Relaxed structures from a DFT study of interstitial Si near the interface of SiO2 on Si3N4

They can include metastable forms and reference structures, such as a clean host or a free molecule. Learned potentials proposed many of the starting structures, and made any amorphous part.

A periodic cell (H11N81O75Si98, charge +4), relaxed in r2SCAN:
265
Lattice="11.3 0 0 0 11.3 0 0.0291 0.0511 25.4063" pbc="T T T"
O 6.287 10.166 0.09
Si 6.893 8.657 0.186
Si 3.22 9.755 0.229
N 1.802 6.46 0.301
O 10.562 10.606 0.309
O 8.981 5.924 0.365
N 10.739 7.888 0.404
Si 9.647 2.288 0.672
N 4.176 8.376 0.741
O 5.012 5.957 0.805
N 1.711 9.258 0.859
Si 1.169 2.03 1.038
O 11.102 2.966 0.952
Si 6.135 4.816 1.083
N 3.795 11.158 1.075
Si 5.541 10.957 1.237
Si 3.5 3.828 1.305
N 8.342 3.124 1.355
Si 10.012 6.645 1.363
N 6.303 1.055 1.658
O 2.576 2.54 1.68
N 5.106 3.528 1.75
N 9.287 0.877 1.82
N 6.616 8.005 1.79
Si 1.529 6.127 1.913
Si 10.647 11.145 1.859
N 11.194 5.534 1.999
Si 7.816 1.616 2.114
N 0.699 0.898 2.217
N 2.72 4.968 2.309
Si 5.004 8.404 2.305
N 7.107 5.309 2.457
Si 1.32 9.194 2.548
N 5.172 10.058 2.725
Si 5.544 2.183 2.753
Si 8.038 3.924 2.842
N 11.005 9.784 2.841
Si 7.39 6.964 2.908
N 9.145 7.158 2.867
H 10.285 9.069 2.9
Si 3.748 11.064 2.874
N 1.479 7.546 3.043
Si 10.982 4.649 3.446
H 3.623 6.858 3.4
N 7.1 2.561 3.471
N 2.393 10.196 3.492
N 4.321 1.268 3.639
N 4.377 7.487 3.633
Si 0.71 1.715 3.807
N 0.867 3.45 3.753
N 9.494 3.911 3.822
Si 2.385 4.247 3.811
H 9.735 1.946 4.127
N 10.462 1.325 4.451
Si 9.659 6.797 4.485
N 6.787 7.454 4.543
N 2.404 5.671 4.71
N 11.144 6.027 4.657
Si 1.342 6.93 4.676
N 1.956 1.153 4.894
N 3.438 3.526 4.962
Si 3.526 1.867 5.098
N 8.429 5.664 5.13
Si 5.202 7.22 5.111
Si 1.889 10.731 5.067
H 7.572 2.541 5.222
Si 9.032 4.176 5.51
N 0.317 10.421 5.643
Si 10.282 0.329 5.762
N 9.251 7.875 5.788
Si 3.31 4.976 5.913
Si 7.74 6.968 5.878
N 8.158 2.828 6.036
N 4.857 5.677 5.984
N 1.827 7.707 6.182
N 3.051 10.152 6.231
N 8.914 10.731 6.288
H 11.004 4.95 6.445
H 5.546 10.671 6.407
N 5.011 8.261 6.552
N 4.17 1.539 6.683
Si 3.309 8.538 6.796
N 10.116 4.724 6.917
Si 9.27 9.13 6.897
Si 4.275 11.135 6.961
N 10.76 0.865 7.302
N 2.249 5.145 7.328
Si 0.379 10.643 7.342
Si 5.773 5.289 7.401
N 6.976 6.592 7.359
Si 7.459 2.517 7.577
N 6.058 3.56 7.641
Si 1.818 6.768 7.659
N 7.659 9.191 7.716
Si 7.968 10.925 7.76
N 6.803 0.902 7.916
Si 6.294 8.162 7.86
N 10.762 9.305 7.934
Si 4.669 2.547 8.087
N 1.639 0.18 8.155
Si 9.86 6.377 8.222
N 0.584 3.147 8.26
Si 10.289 3.699 8.295
N 3.09 7.672 8.336
Si 0.549 1.456 8.442
N 8.949 2.717 8.554
Si 1.979 4.069 8.618
N 4.219 10.832 8.686
N 4.872 5.551 8.811
N 0.386 6.863 8.795
N 3.255 3.077 8.887
Si 5.66 0.37 9.241
N 8.877 11.155 9.199
Si 0.219 8.67 9.306
Si 4.273 7.01 9.448
Si 2.612 10.947 9.447
N 10.159 4.994 9.549
N 5.578 8.155 9.453
Si 9.412 1.428 9.64
H 5.234 4.978 9.567
N 5.097 1.861 9.7
N 1.69 9.505 9.863
N 11.102 1.271 9.99
H 9.39 4.801 10.189
N 1.725 4.85 10.155
Si 0.302 5.725 10.312
N 6.465 10.638 10.284
Si 3.573 2.279 10.437
N 2.418 0.968 10.667
Si 8.042 11.161 10.705
N 10.914 8.626 10.888
Si 5.85 9.137 10.851
N 8.441 1.562 11.013
N 3.867 6.478 11.036
H 8.8 7.01 11.063
Si 0.651 0.843 11.421
Si 2.965 5 11.386
Si 1.189 9.178 11.49
N 3.671 3.453 11.718
Si 9.956 7.529 11.813
N 11.166 6.223 11.88
O 7.039 8.726 11.909
N 4.447 9.175 11.903
N 8.705 10.724 12.243
Si 3.778 7.627 12.332
N 0.963 10.644 12.28
N 2.035 7.965 12.389
Si 9.09 1.141 12.534
N 10.793 1.578 12.61
O 2.229 5.378 12.788
O 5.589 4.734 12.923
Si 1.172 6.585 12.994
Si 7.426 9.908 13.015
N 6.089 11.049 13.026
Si 4.537 3.519 13.291
N 9.615 8.154 13.35
Si 4.602 10.249 13.318
O 3.257 11.127 13.538
O 5.424 2.221 13.579
H 10.224 8.93 13.597
O 8.052 1.602 13.705
N 4.666 7.047 13.752
Si 1.699 10.727 13.836
Si 6.025 5.936 13.922
O 7.465 6.74 13.863
Si 6.512 1.127 13.98
Si 0.125 1.882 14.167
O 1.24 3.038 14.166
O 0.839 6.855 14.547
O 0.877 0.522 14.637
O 3.614 3.732 14.632
Si 8.407 7.906 14.557
O 1.542 9.373 14.659
N 7.537 9.402 14.658
N 4.855 9.52 14.886
O 10.267 2.214 15.209
O 6.216 5.138 15.319
Si 4.522 7.885 15.268
Si 2.256 3.262 15.44
O 6.375 0.502 15.479
Si 1.532 7.999 15.504
Si 6.28 10.171 15.679
O 3.058 7.598 15.849
O 9.119 7.744 15.978
O 2.426 1.834 16.233
O 5.671 7.383 16.306
O 1.52 4.335 16.45
Si 6.347 5.94 16.726
Si 10.232 1.992 16.817
O 10.517 5.775 16.824
O 0.802 8.231 16.899
O 8.735 1.54 17.134
O 0.075 0.947 17.248
O 7.837 6.069 17.337
Si 9.316 6.76 17.259
O 6.117 9.925 17.264
Si 1.679 0.88 17.382
Si 0.215 4.648 17.422
O 1.965 10.558 17.468
O 10.58 3.352 17.58
O 5.446 5.129 17.741
Si 1.208 9.255 18.116
O 4.653 2.783 18.342
Si 7.951 1.782 18.522
O 7.25 3.242 18.547
Si 5.806 10.762 18.641
O 6.823 0.681 18.682
O 2.238 1.57 18.737
Si 5.775 3.891 18.72
O 9.675 7.495 18.666
O 11.081 9.712 18.732
O 4.351 0.15 18.755
O 0.613 5.109 18.903
Si 3.81 1.638 19.123
O 2.088 8.393 19.191
Si 9.969 8.845 19.536
O 9.03 1.511 19.686
O 8.548 9.575 19.753
O 6.013 9.833 19.954
O 5.72 4.587 20.172
O 3.838 6.547 20.196
Si 0.746 4.973 20.507
Si 2.513 7.459 20.466
O 3.936 2.108 20.662
O 1.834 3.798 20.74
Si 7.369 9.851 20.843
O 1.326 6.439 20.951
O 10.597 8.749 21.045
Si 4.83 5.589 21.069
Si 8.952 1.006 21.218
O 10.66 4.55 21.302
Si 3.141 3.229 21.503
O 7.661 11.329 21.488
O 10.234 0.088 21.582
O 2.911 8.463 21.696
O 8.94 2.418 22.025
O 3.983 4.538 21.983
O 5.792 6.514 21.97
O 7.289 8.714 22.007
Si 10.835 9.985 22.091
O 1.116 10.289 22.328
Si 10.037 3.542 22.443
O 2.67 2.427 22.808
Si 6.823 7.394 22.82
Si 2.195 9.24 22.896
O 11.261 2.647 23.002
O 8.092 6.484 23.28
O 10.139 9.49 23.474
Si 1.397 2.893 23.642
O 9.344 4.313 23.716
O 1.448 4.575 23.753
O 1.304 8.175 23.757
O 3.69 6.526 23.972
O 3.22 9.884 24.012
Si 8.336 5.353 24.419
N 6.133 7.784 24.373
Si 2.554 5.471 24.529
H 9.514 1.852 24.716
O 1.507 1.854 24.9
O 6.931 4.753 25.039
Si 9.985 9.3 25.049
Si 4.718 7.143 25.08
O 3.402 4.238 25.169
Si 1.087 7.976 25.325
O 8.47 8.945 25.392

A periodic cell (H11N81O75Si98, charge +4), relaxed in r2SCAN:
265
Lattice="11.3 0 0 0 11.3 0 0.0291 0.0511 25.4063" pbc="T T T"
O 6.233 10.133 0.083
Si 6.851 8.634 0.177
Si 3.174 9.738 0.237
O 8.949 5.873 0.325
N 1.77 6.452 0.29
O 10.527 10.579 0.311
N 10.695 7.863 0.384
Si 9.608 2.237 0.638
N 4.131 8.349 0.736
O 4.976 5.926 0.77
O 11.046 2.941 0.938
N 1.665 9.241 0.862
Si 1.12 2.014 1.026
Si 6.084 4.766 1.023
N 3.74 11.135 1.082
Si 5.478 10.914 1.233
N 8.273 3.065 1.262
Si 3.448 3.815 1.289
Si 9.975 6.6 1.318
N 6.242 1.014 1.622
O 2.519 2.536 1.669
N 5.055 3.489 1.702
N 9.247 0.846 1.826
N 6.568 7.976 1.782
Si 1.505 6.123 1.905
Si 10.614 11.12 1.859
N 11.173 5.521 1.968
Si 7.758 1.572 2.058
N 0.657 0.884 2.214
N 2.701 4.969 2.307
Si 4.956 8.379 2.299
N 7.061 5.247 2.392
Si 1.284 9.177 2.554
Si 5.496 2.152 2.714
N 5.136 10.024 2.738
Si 8.003 3.868 2.756
Si 7.327 6.885 2.85
N 9.076 7.082 2.807
H 10.257 9.025 2.833
N 10.961 9.759 2.849
Si 3.711 11.034 2.878
N 1.465 7.532 3.041
H 3.569 6.824 3.345
N 7.057 2.53 3.403
Si 10.944 4.624 3.403
N 2.35 10.178 3.507
N 4.283 1.248 3.631
N 4.329 7.435 3.605
N 0.843 3.448 3.722
N 9.45 3.876 3.71
Si 0.694 1.719 3.798
Si 2.355 4.244 3.805
H 9.674 1.727 4.038
Si 9.595 6.742 4.412
N 10.481 1.33 4.49
N 6.73 7.269 4.518
N 11.103 6.053 4.615
N 2.361 5.65 4.731
Si 1.307 6.915 4.677
N 1.922 1.142 4.902
N 3.4 3.51 4.95
Si 3.5 1.855 5.097
Si 5.127 7.122 5.083
Si 1.854 10.72 5.085
H 7.384 2.499 5.22
N 8.534 5.57 5.214
Si 9.068 3.982 5.435
N 9.052 7.98 5.543
N 0.299 10.372 5.703
Si 10.339 0.336 5.801
Si 3.257 4.936 5.935
Si 7.69 6.794 5.862
N 8.046 2.747 5.969
N 4.813 5.624 6.01
Si 8.365 9.368 6.027
N 8.78 10.952 6.138
N 1.795 7.676 6.199
H 11.008 4.818 6.309
N 3.02 10.166 6.25
H 5.501 10.699 6.357
N 4.936 8.227 6.461
N 10.268 4.196 6.617
N 4.154 1.559 6.688
Si 3.263 8.54 6.761
Si 4.257 11.157 6.967
N 10.741 0.748 7.386
N 2.233 5.122 7.367
Si 5.751 5.275 7.432
N 6.928 6.613 7.355
N 7.375 9.338 7.405
Si 0.406 10.57 7.41
Si 7.481 2.524 7.568
N 6.07 3.57 7.669
Si 1.855 6.745 7.701
Si 6.159 8.16 7.775
Si 7.979 10.968 7.776
N 6.816 0.921 7.945
Si 10.349 7.588 7.942
Si 4.69 2.557 8.105
N 11.121 9.156 8.144
N 1.652 0.128 8.234
Si 10.293 3.739 8.241
N 0.613 3.088 8.312
N 3.117 7.695 8.321
Si 0.561 1.416 8.482
N 8.967 2.674 8.507
Si 1.97 4.034 8.668
N 4.267 10.875 8.687
N 4.865 5.571 8.841
N 3.301 3.108 8.915
N 0.546 6.958 8.968
N 8.914 11.078 9.183
Si 5.699 0.4 9.254
N 5.579 8.188 9.425
Si 4.274 7.034 9.469
Si 0.655 8.68 9.547
Si 2.706 11.011 9.511
Si 9.436 1.415 9.605
N 10.245 4.842 9.574
H 5.225 4.999 9.599
N 5.133 1.881 9.731
N 11.112 1.209 10.024
H 9.356 4.859 10.058
N 2.029 9.537 10.102
N 1.735 4.839 10.188
Si 0.248 5.659 10.31
N 6.497 10.637 10.278
Si 3.622 2.331 10.466
N 2.46 1.039 10.699
Si 8.081 11.134 10.702
Si 5.874 9.146 10.849
H 8.983 7.246 10.937
N 8.465 1.526 10.981
N 11.163 8.737 11.038
N 3.874 6.512 11.058
Si 2.965 5.022 11.4
Si 0.693 0.889 11.461
N 3.719 3.497 11.745
Si 1.391 9.268 11.694
Si 10.103 7.628 11.818
N 11.221 6.266 11.889
O 7.074 8.725 11.896
N 4.503 9.18 11.944
N 8.743 10.718 12.245
Si 3.851 7.625 12.386
N 1.072 10.754 12.392
Si 9.119 1.15 12.515
N 10.811 1.607 12.636
N 2.149 7.998 12.56
O 2.268 5.398 12.824
O 5.669 4.728 12.949
Si 1.21 6.603 13.03
Si 7.462 9.9 13.012
N 6.131 11.051 13.036
Si 4.584 3.539 13.308
Si 4.647 10.255 13.347
N 9.681 8.202 13.365
O 5.45 2.222 13.593
H 10.266 8.989 13.635
O 8.085 1.615 13.687
O 3.324 11.148 13.66
N 4.76 7.037 13.781
Si 6.118 5.929 13.939
O 7.55 6.738 13.86
Si 6.551 1.136 13.981
Si 1.748 10.809 13.964
Si 0.134 1.937 14.192
O 1.284 3.06 14.173
O 0.84 6.88 14.579
Si 8.473 7.912 14.558
O 0.876 0.59 14.726
O 3.661 3.749 14.654
O 1.528 9.439 14.746
N 7.576 9.395 14.658
N 4.919 9.506 14.903
O 10.288 2.303 15.235
O 6.308 5.145 15.341
Si 4.572 7.871 15.291
O 6.428 0.503 15.481
Si 2.296 3.279 15.453
Si 1.551 8.022 15.523
Si 6.336 10.175 15.69
O 3.087 7.618 15.827
O 9.151 7.753 15.996
O 2.461 1.856 16.261
O 5.699 7.375 16.349
O 1.547 4.346 16.461
Si 10.248 2.037 16.837
O 10.546 5.783 16.823
Si 6.393 5.938 16.755
O 0.84 8.223 16.934
O 8.746 1.577 17.128
O 0.083 0.983 17.267
Si 9.351 6.765 17.274
O 6.154 9.928 17.271
Si 1.687 0.904 17.399
Si 0.247 4.666 17.433
O 7.875 6.077 17.377
O 1.966 10.579 17.484
O 10.604 3.379 17.628
O 5.476 5.115 17.745
Si 1.216 9.273 18.136
O 4.67 2.777 18.353
Si 7.966 1.783 18.522
O 7.268 3.243 18.582
Si 5.819 10.765 18.642
O 6.833 0.686 18.674
Si 5.789 3.885 18.736
O 9.713 7.493 18.68
O 11.083 9.728 18.739
O 4.362 0.15 18.756
O 2.249 1.579 18.758
O 0.652 5.146 18.906
Si 3.822 1.637 19.134
O 2.088 8.417 19.222
Si 9.981 8.849 19.544
O 9.053 1.477 19.669
O 8.55 9.56 19.759
O 6.016 9.831 19.951
O 5.712 4.585 20.182
O 3.82 6.54 20.192
Si 0.752 4.98 20.51
Si 2.505 7.462 20.481
O 3.943 2.106 20.675
O 1.831 3.796 20.742
Si 7.368 9.843 20.844
O 1.321 6.443 20.978
Si 4.811 5.585 21.068
O 10.606 8.747 21.051
Si 8.951 0.994 21.206
O 10.653 4.548 21.279
Si 3.134 3.223 21.509
O 7.658 11.323 21.481
O 10.23 0.084 21.589
O 2.911 8.459 21.714
O 8.921 2.416 21.989
O 3.972 4.534 21.989
O 5.765 6.523 21.96
O 7.276 8.713 22.013
Si 10.827 9.982 22.099
O 1.106 10.29 22.339
Si 10.023 3.532 22.409
O 2.654 2.423 22.811
Si 6.8 7.389 22.812
Si 2.178 9.233 22.903
O 11.241 2.631 22.968
O 8.067 6.471 23.257
O 10.108 9.484 23.47
Si 1.368 2.883 23.628
O 9.318 4.29 23.68
O 1.403 4.569 23.733
O 1.272 8.17 23.753
O 3.647 6.516 23.952
O 3.195 9.874 24.022
Si 8.298 5.32 24.377
N 6.1 7.763 24.363
Si 2.508 5.464 24.512
H 9.521 1.767 24.69
O 1.46 1.843 24.888
O 6.883 4.726 24.979
Si 9.945 9.282 25.041
Si 4.677 7.126 25.061
O 3.344 4.227 25.155
Si 1.048 7.965 25.319
O 8.428 8.929 25.387

A periodic cell (H11N81O75Si98, charge +4), relaxed in r2SCAN:
265
Lattice="11.3 0 0 0 11.3 0 0.0291 0.0511 25.4063" pbc="T T T"
Si 6.795 8.562 0.213
O 6.279 10.103 0.156
Si 3.151 9.704 0.302
O 9.015 5.735 0.385
N 1.748 6.43 0.379
N 10.68 7.816 0.447
O 10.383 10.427 0.481
Si 9.542 2.108 0.748
O 4.892 5.893 0.789
N 4.111 8.332 0.821
N 1.591 9.259 0.897
Si 6.029 4.772 1.016
Si 1.145 1.866 1.123
N 3.703 11.105 1.126
N 8.196 2.947 1.242
O 10.927 2.946 1.331
Si 3.412 3.779 1.344
Si 5.437 10.839 1.28
Si 9.965 6.559 1.373
N 6.164 0.977 1.634
O 2.518 2.442 1.685
N 5.027 3.477 1.72
N 6.561 7.905 1.816
N 9.178 0.771 1.945
Si 1.541 6.097 2.001
Si 10.504 10.994 1.986
Si 7.658 1.49 2.109
N 11.184 5.529 2.114
H 10.56 8.825 2.097
N 0.597 0.72 2.249
N 7.082 5.225 2.333
N 2.66 4.885 2.413
Si 4.972 8.354 2.371
Si 1.409 9.129 2.585
Si 5.427 2.119 2.722
Si 7.896 3.807 2.71
Si 10.851 4 2.719
N 9.12 7.198 2.821
N 5.157 9.99 2.82
Si 7.39 6.849 2.859
N 10.822 9.388 2.938
Si 3.739 10.983 2.923
N 1.628 7.512 3.043
N 6.991 2.497 3.419
H 3.945 6.562 3.387
N 9.382 3.859 3.596
N 2.348 10.158 3.563
N 4.25 1.242 3.66
N 0.778 3.276 3.653
N 4.392 7.415 3.721
H 9.65 1.483 3.88
Si 0.707 1.559 3.869
Si 2.207 4.191 3.898
Si 9.963 8.029 4.099
N 10.437 1.231 4.452
N 6.88 6.956 4.506
Si 1.603 7.131 4.739
N 2.057 5.55 4.862
N 11.187 7.024 4.894
N 1.946 1.114 4.956
N 3.299 3.524 5.019
Si 3.516 1.869 5.152
H 7.518 2.363 5.175
Si 5.304 7.119 5.171
Si 1.937 10.687 5.182
Si 9.184 3.829 5.322
N 9.045 8.178 5.568
N 8.944 5.501 5.718
N 0.333 10.376 5.67
Si 10.289 0.342 5.85
Si 10.572 5.811 5.835
Si 7.93 6.85 5.811
N 8.166 2.651 5.926
Si 3.239 4.995 5.981
N 4.816 5.649 6.02
H 0.289 3.575 6.144
N 2.188 7.766 6.201
N 3.204 10.204 6.239
N 10.738 4.117 6.266
N 8.904 10.815 6.331
N 5.241 8.299 6.48
H 5.647 10.735 6.455
N 4.234 1.601 6.692
Si 3.581 8.603 6.833
Si 9.266 9.218 6.913
Si 4.379 11.21 7.001
N 10.856 0.925 7.293
N 7.091 6.597 7.289
N 2.321 5.249 7.43
Si 5.854 5.309 7.411
Si 0.408 10.66 7.392
Si 7.531 2.528 7.545
N 6.152 3.587 7.6
Si 2.009 6.907 7.784
N 7.768 9.229 7.818
Si 8.008 10.977 7.844
Si 6.445 8.158 7.859
N 10.766 9.32 7.927
N 6.846 0.953 7.95
N 1.706 0.209 8.134
Si 4.753 2.612 8.119
N 0.704 3.18 8.244
Si 10.411 3.797 8.24
N 9.048 2.792 8.427
N 3.35 7.773 8.359
Si 0.639 1.503 8.457
Si 2.047 4.134 8.687
N 4.288 10.899 8.713
N 3.345 3.155 8.897
N 5.028 5.584 8.853
N 0.684 7.059 8.878
N 8.965 11.261 9.215
Si 5.718 0.433 9.293
Si 0.272 8.691 9.311
N 10.306 5.033 9.367
Si 4.437 7.048 9.498
N 5.761 8.166 9.472
Si 2.661 10.999 9.463
Si 9.478 1.554 9.63
H 5.399 5.008 9.604
N 5.165 1.933 9.732
H 9.378 5.175 9.752
N 1.729 9.595 9.859
N 11.162 1.352 9.982
N 1.746 4.893 10.179
Si 0.327 5.85 10.174
N 6.559 10.696 10.288
Si 3.627 2.349 10.458
N 2.463 1.045 10.645
Si 8.124 11.261 10.722
N 10.931 8.737 10.882
Si 5.965 9.181 10.869
N 8.497 1.68 10.993
N 3.931 6.518 11.047
H 8.829 7.094 11.004
Si 0.688 0.919 11.425
Si 2.98 5.061 11.394
Si 1.215 9.255 11.478
N 3.694 3.512 11.738
N 11.199 6.306 11.788
Si 9.984 7.593 11.768
O 7.152 8.807 11.929
N 4.54 9.208 11.891
Si 3.822 7.68 12.334
N 0.998 10.725 12.272
N 8.77 10.848 12.26
N 2.078 8.042 12.368
Si 9.126 1.268 12.536
N 10.838 1.671 12.607
O 2.25 5.452 12.79
O 5.621 4.771 12.942
Si 1.178 6.657 12.935
Si 7.513 9.993 13.04
N 6.149 11.104 13.03
Si 4.56 3.57 13.31
N 9.635 8.193 13.322
Si 4.671 10.281 13.323
O 3.31 11.154 13.495
O 5.426 2.258 13.597
H 10.255 8.957 13.576
O 8.065 1.717 13.691
N 4.677 7.087 13.761
Si 1.753 10.784 13.817
Si 6.034 5.99 13.934
O 7.475 6.786 13.885
Si 6.542 1.185 13.985
Si 0.163 1.94 14.168
O 1.243 3.125 14.214
O 0.837 6.928 14.496
Si 8.436 7.956 14.541
O 0.957 0.602 14.621
O 3.636 3.772 14.658
O 1.549 9.448 14.661
N 7.618 9.475 14.673
N 4.888 9.571 14.893
O 10.28 2.208 15.207
O 6.211 5.181 15.334
Si 4.535 7.947 15.265
O 6.426 0.554 15.486
Si 2.281 3.31 15.468
Si 1.54 8.051 15.468
Si 6.316 10.213 15.656
O 3.059 7.657 15.835
O 9.147 7.752 15.968
O 2.435 1.88 16.275
O 5.644 7.412 16.344
O 1.558 4.382 16.492
Si 6.334 5.974 16.739
Si 10.242 1.992 16.809
O 10.52 5.777 16.845
O 0.803 8.259 16.878
O 8.739 1.561 17.143
O 0.075 0.936 17.247
Si 9.314 6.772 17.245
O 6.142 9.964 17.253
Si 1.68 0.894 17.389
Si 0.228 4.655 17.424
O 7.83 6.101 17.351
O 1.971 10.57 17.502
O 10.611 3.346 17.577
O 5.468 5.128 17.772
Si 1.203 9.256 18.109
O 4.641 2.784 18.433
Si 7.951 1.776 18.527
O 7.255 3.238 18.6
Si 5.802 10.764 18.629
O 6.817 0.686 18.719
O 9.683 7.487 18.671
O 4.349 0.153 18.797
O 2.219 1.569 18.765
Si 5.778 3.893 18.752
O 11.084 9.707 18.762
O 0.62 5.086 18.924
Si 3.783 1.627 19.172
O 2.055 8.371 19.209
Si 9.967 8.829 19.541
O 9.037 1.463 19.687
O 8.541 9.545 19.787
O 5.997 9.803 19.932
O 5.691 4.567 20.218
O 3.783 6.512 20.244
Si 0.687 4.96 20.52
Si 2.458 7.434 20.48
O 3.838 2.061 20.739
Si 7.332 9.806 20.841
O 1.734 3.767 20.856
O 1.267 6.42 20.985
Si 4.778 5.548 21.102
O 10.579 8.738 21.073
Si 8.901 0.962 21.209
O 10.56 4.554 21.273
O 7.622 11.282 21.5
O 10.192 0.079 21.643
Si 3.066 3.194 21.573
O 2.843 8.427 21.734
O 8.841 2.385 22.006
O 3.926 4.5 22.025
O 5.742 6.458 22.022
O 7.227 8.677 22.021
Si 10.798 9.97 22.113
Si 9.933 3.522 22.377
O 1.07 10.266 22.411
O 2.587 2.444 22.933
O 11.169 2.639 22.935
Si 6.758 7.368 22.85
Si 2.138 9.187 22.942
O 8.058 6.491 23.334
O 10.1 9.486 23.519
Si 1.254 2.935 23.643
O 9.26 4.25 23.69
O 1.296 4.602 23.807
O 1.232 8.121 23.808
O 3.58 6.5 24.002
O 3.155 9.804 24.081
Si 8.282 5.303 24.402
N 6.026 7.745 24.382
Si 2.449 5.458 24.567
H 9.833 1.698 24.803
O 1.149 1.936 24.965
O 6.859 4.728 25
Si 9.874 9.178 25.049
Si 4.616 7.136 25.101
O 3.234 4.191 25.221
Si 1.04 7.944 25.377
O 8.382 8.751 25.353
